Relaxed structures from a DFT study of interstitial F in amorphous In-Zn oxide (In:Zn = 1:3)

They can include metastable forms and reference structures, such as a clean host or a free molecule. Learned potentials proposed many of the starting structures, and made any amorphous part.

A periodic cell (FIn18O81Zn54, charge -1), relaxed in r2SCAN:
154
Lattice="12.3602 0 0 0 12.3602 0 0 0 12.3602" pbc="T T T"
O 11.16 9.969 0.116
O 4.999 6.956 0.387
O 1.085 7.977 0.398
Zn 3.596 1.532 0.538
Zn 0.713 9.93 0.522
O 2.828 4.894 0.707
O 11.445 3.295 0.813
In 1.147 3.587 0.819
O 6.78 4.303 0.893
Zn 8.78 3.952 1.004
Zn 11.554 7.081 1.021
O 3.921 11.896 0.965
O 6.526 0.862 1.075
O 1.613 1.446 1.062
Zn 2.01 6.529 1.332
Zn 4.061 8.555 1.338
Zn 8.425 0.219 1.425
O 9.64 5.609 1.457
O 8.825 8.581 1.481
Zn 10.91 1.674 1.713
O 10.399 12.165 1.655
Zn 6.281 2.645 1.822
Zn 5.966 5.874 1.777
O 8.93 2.193 1.853
O 0.283 5.62 1.92
Zn 10.371 9.877 1.923
Zn 2.253 12.026 1.943
O 4.385 2.345 1.998
Zn 11.018 4.552 2.327
O 1.18 10.501 2.327
Zn 3.617 4.021 2.389
In 5.468 11.952 2.407
In 7.14 9.179 2.506
O 5.112 9.729 2.545
Zn 8.952 6.87 2.645
O 11.495 8.238 2.585
O 7.516 11.285 2.644
O 2.864 7.669 2.672
O 1.789 3.648 2.91
O 6.992 7.063 2.926
Zn 1.085 8.605 2.916
O 4.809 5.17 3.32
O 11.848 1.717 3.491
Zn 1.43 1.93 3.649
Zn 1.166 5.298 3.737
O 2.407 0.289 3.76
O 10.11 10.442 3.815
O 6.655 2.341 3.862
In 8.682 2.49 3.893
O 10.047 3.976 3.946
Zn 11.019 12.259 3.884
Zn 3.929 6.677 4.2
Zn 1.496 10.924 4.407
Zn 8.355 11.14 4.502
O 5.202 12.077 4.515
O 9.343 0.702 4.647
Zn 5.668 3.936 4.624
O 9.436 7.077 4.556
In 10.861 8.653 4.627
O 7.215 9.314 4.641
O 0.552 9.033 4.806
In 5.148 9.862 4.924
Zn 11.657 3.016 4.962
O 12.15 4.906 5.03
Zn 3.611 0.948 5.101
O 2.218 6.214 5.098
O 7.107 5.069 5.243
Zn 10.29 5.467 5.191
In 7.213 7.2 5.163
O 3.027 9.841 5.154
O 0.051 11.919 5.341
O 5.097 7.667 5.435
Zn 2.053 8.09 5.579
In 6.418 1.082 5.743
O 1.734 2.554 5.687
O 4.65 2.582 5.688
O 7.579 11.666 6.245
Zn 9.581 1.214 6.542
Zn 0.65 5.633 6.556
O 10.198 9.301 6.562
Zn 11.616 10.668 6.613
O 2.804 0.116 6.721
In 0.799 0.996 6.723
O 11.347 2.287 6.749
O 7.951 2.387 6.67
In 3.146 3.601 6.897
In 7.963 4.655 7.047
O 12.009 7.189 7.024
O 9.984 5.063 7.088
O 5.051 9.941 7.124
O 7.958 6.995 7.229
In 2.981 10.395 7.232
Zn 8.948 10.622 7.346
O 4.239 5.343 7.404
Zn 10.074 7.37 7.358
Zn 4.822 7.934 7.395
O 10.356 12.015 7.409
O 2.707 8.084 7.536
O 0.874 10.269 7.615
O 5.722 0.681 7.795
Zn 6.373 11.176 7.883
O 1.556 4.759 7.986
Zn 10.875 3.689 8.148
Zn 0.685 8.335 8.061
Zn 3.866 0.583 8.329
Zn 2.83 6.286 8.382
Zn 7.007 2.045 8.509
O 3.373 2.462 8.677
O 7.737 10.027 8.743
O 6.982 4.131 8.756
O 0.689 0.752 8.884
Zn 5.451 5.38 8.86
F 8.247 0.499 9.057
In 10.897 0.522 9.216
O 5.552 7.385 9.178
In 7.678 7.886 9.177
O 3.096 11.26 9.226
O 9.848 7.815 9.257
O 10.073 2.375 9.356
In 0.971 10.999 9.603
O 11.382 4.76 9.823
Zn 1.907 1.981 9.921
Zn 0.973 4.901 9.916
O 11.193 10.935 9.944
O 0.721 8.812 9.953
Zn 4.621 2.678 10.218
Zn 10.043 6.014 10.293
O 2.45 6.251 10.327
O 6.557 2.174 10.521
O 5.032 4.542 10.623
In 11.054 8.926 10.604
Zn 7.567 10.673 10.633
O 8.101 6.182 10.727
O 5.739 11.392 10.693
Zn 8.699 1.629 10.763
O 3.507 1.244 11.024
O 1.031 3.275 11.037
In 7.142 4.309 11.019
Zn 11.035 3.17 11.115
Zn 2.116 8.036 11.083
Zn 5.423 8.162 11.162
O 7.296 8.777 11.191
In 3.75 11.218 11.272
O 11.306 1.03 11.354
O 8.988 3.395 11.521
Zn 6.334 0.569 11.584
Zn 3.883 5.665 11.649
O 1.52 11.299 11.649
O 8.524 12.159 11.641
O 3.73 9.093 11.707
O 10.56 7.255 11.767
Zn 0.637 0.651 12.038
Zn 10.448 11.716 12.014
Zn 8.595 7.581 12.159

A periodic cell (FIn18O81Zn54, charge -1), relaxed in HSE06:
154
Lattice="12.3602 0 0 0 12.3602 0 0 0 12.3602" pbc="T T T"
O 11.148 9.982 0.102
O 4.996 6.951 0.383
O 1.08 7.984 0.395
Zn 3.592 1.513 0.546
Zn 0.7 9.933 0.521
O 2.802 4.894 0.696
O 11.456 3.291 0.822
In 1.147 3.573 0.82
O 6.791 4.306 0.884
Zn 8.784 3.965 0.989
Zn 11.544 7.084 1.025
O 3.923 11.884 0.976
O 6.519 0.85 1.091
O 1.614 1.443 1.061
Zn 1.986 6.526 1.332
Zn 4.057 8.545 1.335
Zn 8.418 0.221 1.424
O 9.651 5.612 1.474
O 8.804 8.583 1.484
O 10.383 12.17 1.644
Zn 10.899 1.677 1.73
Zn 6.288 2.643 1.82
Zn 5.971 5.872 1.779
O 8.923 2.207 1.856
O 0.276 5.633 1.939
Zn 10.354 9.884 1.915
O 4.394 2.377 1.966
Zn 2.256 12.03 1.957
Zn 11.023 4.55 2.335
O 1.177 10.507 2.324
Zn 3.608 4.031 2.372
In 5.478 11.925 2.4
In 7.138 9.166 2.525
O 5.121 9.716 2.545
O 11.479 8.257 2.579
O 7.512 11.266 2.636
Zn 8.958 6.878 2.653
O 2.852 7.666 2.664
O 1.784 3.649 2.901
O 7 7.06 2.939
Zn 1.076 8.615 2.91
O 4.805 5.167 3.318
O 11.846 1.72 3.501
Zn 1.426 1.941 3.665
Zn 1.157 5.286 3.749
O 2.403 0.298 3.768
O 10.108 10.454 3.815
O 6.668 2.353 3.872
In 8.684 2.487 3.887
Zn 11.019 12.267 3.909
O 10.037 3.971 3.956
Zn 3.924 6.671 4.198
Zn 1.493 10.928 4.409
Zn 8.349 11.146 4.489
O 5.214 12.07 4.5
Zn 5.672 3.941 4.627
O 9.45 7.088 4.566
In 10.855 8.673 4.614
O 7.198 9.31 4.646
O 9.345 0.719 4.651
O 0.539 9.032 4.802
In 5.136 9.854 4.916
Zn 11.63 3.012 4.978
O 12.143 4.894 5.038
Zn 3.618 0.933 5.109
O 2.209 6.229 5.093
Zn 10.286 5.465 5.201
In 7.213 7.205 5.171
O 3.024 9.844 5.158
O 7.092 5.089 5.271
O 5.098 7.67 5.43
O 0.059 11.925 5.358
Zn 2.042 8.099 5.583
In 6.419 1.09 5.734
O 1.75 2.547 5.705
O 4.653 2.576 5.688
O 7.592 11.682 6.231
O 10.207 9.313 6.547
Zn 9.57 1.207 6.555
Zn 0.653 5.637 6.552
Zn 11.626 10.673 6.629
O 2.802 0.106 6.726
In 0.808 0.999 6.725
O 7.94 2.388 6.663
O 11.354 2.271 6.76
In 3.156 3.583 6.91
In 7.96 4.654 7.048
O 12.011 7.181 7.05
O 9.967 5.038 7.088
O 5.037 9.947 7.105
O 7.967 7.007 7.229
In 2.978 10.397 7.23
O 4.236 5.316 7.414
Zn 10.077 7.404 7.362
Zn 4.815 7.947 7.39
Zn 8.958 10.628 7.353
O 10.362 12.016 7.428
O 2.709 8.077 7.537
O 0.887 10.264 7.622
O 5.718 0.676 7.771
Zn 6.38 11.172 7.833
O 1.558 4.75 7.981
Zn 0.696 8.334 8.07
Zn 10.864 3.681 8.157
Zn 3.87 0.571 8.33
Zn 2.832 6.269 8.379
Zn 6.996 2.041 8.497
O 3.389 2.453 8.679
O 6.987 4.132 8.75
O 7.726 10.023 8.726
O 0.709 0.743 8.877
Zn 5.461 5.383 8.859
F 8.23 0.503 9.04
In 10.938 0.519 9.217
O 5.563 7.386 9.163
In 7.682 7.887 9.172
O 3.1 11.246 9.229
O 9.847 7.838 9.265
O 10.088 2.347 9.36
In 0.986 10.99 9.603
O 11.376 4.755 9.831
Zn 1.924 1.986 9.918
Zn 0.971 4.891 9.912
O 11.218 10.933 9.931
O 0.717 8.815 9.96
Zn 4.631 2.678 10.226
Zn 10.049 6.03 10.294
O 2.45 6.25 10.325
O 6.565 2.176 10.519
O 5.048 4.542 10.625
In 11.063 8.936 10.604
Zn 7.544 10.673 10.613
Zn 8.704 1.634 10.738
O 8.099 6.179 10.714
O 5.728 11.39 10.732
O 3.516 1.242 11.025
O 1.038 3.268 11.041
In 7.15 4.31 11.011
Zn 11.039 3.165 11.119
Zn 2.115 8.033 11.084
Zn 5.424 8.156 11.156
O 7.297 8.773 11.17
In 3.749 11.213 11.279
O 11.32 1.021 11.351
O 8.988 3.4 11.509
Zn 6.35 0.574 11.59
Zn 3.88 5.647 11.649
O 1.529 11.293 11.642
O 8.512 12.166 11.626
O 3.733 9.094 11.704
O 10.556 7.275 11.764
Zn 0.647 0.638 12.039
Zn 10.432 11.729 12.01
Zn 8.596 7.597 12.144
